Relaxed surfaces of EuKSi (Cmcm)

Miller indices refer to the conventional cell with roughly a = 4.6 Å, b = 24.1 Å, c = 3.9 Å. A slab's termination, or an adsorbate's site, needn't be the most stable one. Unless it was free, the lattice is the bulk crystal's, which may come from another functional.

A (010) slab (2 Eu, 2 K and 2 Si atoms, net moment 14.7 μB), relaxed in r2SCAN+rVV10:
6
Lattice="3.9586 0 0 0 4.5116 0 0 0 24.6707" pbc="T T F"
K 0.99 0 7.724
Eu 2.969 2.256 10.787
Si 0.99 0 11.613
Si 2.969 0 13.057
Eu 0.99 2.256 13.884
K 2.969 0 16.946

A (150) slab (8 Eu, 8 K and 8 Si atoms, net moment 60.2 μB), relaxed in r2SCAN+rVV10 with the first 12 atoms held:
24
Lattice="3.9586 0 0 0 17.0304 0 0 0 31.7348" pbc="T T F"
Eu 2.969 15.283 13.504
Si 2.969 1.437 13.7
K 0.99 11.526 13.814
K 2.969 7.298 14.541
Si 0.99 0.357 14.655
Eu 0.99 3.542 14.85
Eu 2.969 1.24 16.885
Si 2.969 4.425 17.08
K 0.99 14.514 17.194
K 2.969 10.286 17.921
Si 0.99 3.344 18.035
Eu 0.99 6.53 18.231
K 2.969 0.445 7.776
Si 2.969 15.473 10.468
K 2.969 4.293 11.021
Eu 0.99 0.603 11.442
Si 0.99 14.498 11.363
Eu 2.969 4.203 20.275
Si 2.969 7.402 20.419
K 0.99 0.381 20.629
Si 0.99 6.3 21.387
Eu 0.99 9.442 21.559
Eu 2.969 7.16 23.551
K 0.99 3.437 23.943

A (170) slab (8 Eu, 8 K and 8 Si atoms, net moment 60 μB), relaxed in r2SCAN+rVV10 with the first 12 atoms held:
24
Lattice="3.9586 0 0 0 20.3018 0 0 0 31.1531" pbc="T T F"
K 2.969 14.143 13.451
Si 2.969 8.224 13.598
Eu 2.969 5.051 13.936
Eu 0.99 10.49 14.382
Si 0.99 7.317 14.72
K 0.99 1.398 14.866
K 2.969 17.652 16.287
Si 2.969 11.733 16.433
Eu 2.969 8.56 16.771
Eu 0.99 13.999 17.218
Si 0.99 10.826 17.555
K 0.99 4.907 17.702
K 2.969 6.231 7.908
K 2.969 10.598 10.509
Si 2.969 4.737 10.91
Eu 0.99 7.028 11.509
Si 0.99 3.927 11.955
Si 2.969 15.241 19.219
Eu 2.969 12.065 19.619
Eu 0.99 17.447 19.995
Si 0.99 14.319 20.362
K 0.99 8.381 20.581
Eu 2.969 15.53 22.349
K 0.99 11.925 23.373
